Relaxed structures: P42/mnm SnO2(100) on P4/mbm KAlF4(001)

3 cells of SnO2(100) on 2 of KAlF4(001), with [010] along [100]; the film is strained by +4.8% and +3.6% in the plane and −5.2% along its normal. The learned potential PET-MAD placed the film on the substrate, for up to three pairs of terminations. DFT then relaxed up to 6 Å on each side of the interface, with the rest of the substrate held and the rest of the film rigid, and the same atoms of each slab alone.

The interface (12 Al, 48 F, 12 K, 48 O and 24 Sn atoms), relaxed in r2SCAN+rVV10:
144
Lattice="4.9816 0 0 0 9.9631 0 0 0 51.2" pbc="T T F"
K 4.971 2.484 6.685
K 4.971 7.466 6.685
F 2.482 2.501 7.34
F 4.96 4.974 7.34
F 2.482 7.482 7.34
F 4.96 9.956 7.34
Al 4.971 0 9.112
F 1.517 0.964 9.109
F 4.023 1.542 9.11
Al 2.48 2.493 9.112
F 0.935 3.437 9.112
F 3.441 4.021 9.132
Al 4.971 4.981 9.112
F 1.517 5.946 9.109
F 4.023 6.524 9.11
Al 2.48 7.474 9.112
F 0.935 8.418 9.112
F 3.441 9.003 9.132
F 4.978 0.007 10.883
F 2.476 2.484 10.883
F 4.978 4.989 10.883
F 2.476 7.465 10.883
K 2.491 0 12.194
K 0 2.491 12.194
K 2.491 4.982 12.194
K 0 7.472 12.194
F 0 0 13.487
F 2.491 2.491 13.487
F 0 4.982 13.487
F 2.491 7.472 13.487
Al 0 0 15.256
F 1.546 0.945 15.256
F 4.037 1.546 15.256
Al 2.491 2.491 15.256
F 0.945 3.436 15.256
F 3.436 4.037 15.256
Al 0 4.982 15.256
F 1.546 5.926 15.256
F 4.037 6.527 15.256
Al 2.491 7.472 15.256
F 0.945 8.417 15.256
F 3.436 9.018 15.256
F 0 0 17.024
F 2.491 2.491 17.024
F 0 4.982 17.024
F 2.491 7.472 17.024
K 2.491 0 18.318
K 0 2.491 18.318
K 2.491 4.982 18.318
K 0 7.472 18.318
F 4.945 0.06 19.638
F 4.938 5.001 19.638
F 2.556 7.433 19.625
F 2.554 2.451 19.652
F 0.961 3.435 21.325
F 0.958 8.416 21.285
F 1.546 0.93 21.411
Al 2.492 2.477 21.422
F 3.441 4.019 21.432
Al 0.004 4.967 21.409
F 1.548 5.909 21.375
Al 2.49 7.459 21.394
F 3.437 9.003 21.398
Al 0.003 9.946 21.408
F 4.017 1.508 21.498
F 4.018 6.492 21.464
F 2.43 2.506 23.194
F 0.049 4.934 23.183
F 2.421 7.488 23.158
F 0.045 9.87 23.181
K 2.53 0.01 23.817
K 2.532 4.998 23.82
O 3.062 0.801 26.595
O 3.061 4.157 26.596
O 3.065 7.459 26.622
Sn 3.643 2.479 27.572
Sn 3.665 5.804 27.616
Sn 3.665 9.116 27.613
O 4.775 0.821 28.446
O 4.775 4.136 28.447
O 4.784 7.46 28.467
O 2.184 2.478 28.977
O 2.188 5.798 29
O 2.188 9.122 28.998
Sn 1.24 0.82 29.879
Sn 1.24 4.136 29.88
Sn 1.245 7.46 29.891
O 0.314 2.478 30.78
O 0.309 5.797 30.78
O 0.309 9.123 30.78
O 2.807 0.819 31.219
O 2.807 4.136 31.22
O 2.809 7.459 31.223
Sn 3.733 2.476 32.121
Sn 3.733 5.797 32.121
Sn 3.733 9.118 32.121
O 4.657 0.822 33.027
O 4.657 4.143 33.027
O 4.657 7.464 33.027
O 2.166 2.483 33.467
O 2.166 5.804 33.467
O 2.166 9.125 33.467
Sn 1.242 0.816 34.372
Sn 1.242 4.137 34.372
Sn 1.242 7.458 34.372
O 0.316 2.472 35.278
O 0.316 5.793 35.278
O 0.316 9.114 35.278
O 2.809 0.81 35.718
O 2.809 4.131 35.718
O 2.809 7.452 35.718
Sn 3.733 2.476 36.625
Sn 3.733 5.797 36.625
Sn 3.733 9.118 36.625
O 4.657 0.822 37.53
O 4.657 4.143 37.53
O 4.657 7.464 37.53
O 2.166 2.483 37.97
O 2.166 5.804 37.97
O 2.166 9.125 37.97
Sn 1.242 0.816 38.875
Sn 1.242 4.137 38.875
Sn 1.242 7.458 38.875
O 0.319 2.477 39.78
O 0.319 5.798 39.78
O 0.319 9.12 39.78
O 2.802 0.819 40.224
O 2.802 4.14 40.224
O 2.802 7.461 40.224
Sn 3.735 2.478 41.122
Sn 3.735 5.799 41.122
Sn 3.735 9.12 41.122
O 4.674 0.819 42.018
O 4.674 4.14 42.018
O 4.674 7.461 42.018
O 2.29 2.479 42.55
O 2.29 5.8 42.55
O 2.29 9.121 42.55
Sn 1.175 0.818 43.404
Sn 1.175 4.139 43.404
Sn 1.175 7.46 43.404
O 0.602 2.478 44.411
O 0.602 5.799 44.411
O 0.602 9.12 44.411

The strained slab of P42/mnm SnO2(100) alone (48 O and 24 Sn atoms), relaxed in r2SCAN+rVV10:
72
Lattice="4.9816 0 0 0 9.9631 0 0 0 32" pbc="T T F"
O 3.077 0.816 7.096
O 3.077 4.137 7.096
O 3.077 7.458 7.096
Sn 3.651 2.477 8.103
Sn 3.651 5.798 8.103
Sn 3.651 9.119 8.103
O 4.773 0.816 8.958
O 4.773 4.138 8.958
O 4.773 7.459 8.958
O 2.178 2.477 9.489
O 2.178 5.798 9.489
O 2.178 9.119 9.489
Sn 1.235 0.817 10.385
Sn 1.235 4.138 10.385
Sn 1.235 7.459 10.386
O 0.305 2.477 11.281
O 0.305 5.798 11.282
O 0.305 9.12 11.282
O 2.804 0.816 11.719
O 2.804 4.138 11.719
O 2.803 7.458 11.719
Sn 3.727 2.476 12.623
Sn 3.727 5.797 12.623
Sn 3.727 9.118 12.623
O 4.651 0.821 13.528
O 4.651 4.142 13.528
O 4.651 7.463 13.528
O 2.16 2.483 13.968
O 2.16 5.804 13.968
O 2.16 9.125 13.968
Sn 1.236 0.816 14.873
Sn 1.236 4.137 14.873
Sn 1.236 7.458 14.873
O 0.31 2.471 15.78
O 0.31 5.792 15.78
O 0.31 9.113 15.78
O 2.802 0.81 16.22
O 2.802 4.131 16.22
O 2.802 7.452 16.22
Sn 3.727 2.476 17.126
Sn 3.727 5.797 17.126
Sn 3.727 9.118 17.126
O 4.651 0.821 18.032
O 4.651 4.142 18.032
O 4.651 7.463 18.032
O 2.16 2.483 18.472
O 2.16 5.804 18.472
O 2.16 9.125 18.472
Sn 1.236 0.816 19.377
Sn 1.236 4.137 19.377
Sn 1.236 7.458 19.377
O 0.313 2.477 20.282
O 0.313 5.798 20.282
O 0.313 9.119 20.282
O 2.795 0.818 20.726
O 2.795 4.139 20.726
O 2.795 7.461 20.726
Sn 3.728 2.478 21.624
Sn 3.728 5.799 21.624
Sn 3.728 9.12 21.624
O 4.667 0.818 22.519
O 4.667 4.139 22.519
O 4.667 7.461 22.519
O 2.284 2.479 23.052
O 2.284 5.8 23.052
O 2.284 9.121 23.052
Sn 1.168 0.818 23.906
Sn 1.168 4.139 23.906
Sn 1.168 7.46 23.906
O 0.596 2.478 24.913
O 0.596 5.799 24.913
O 0.596 9.12 24.913
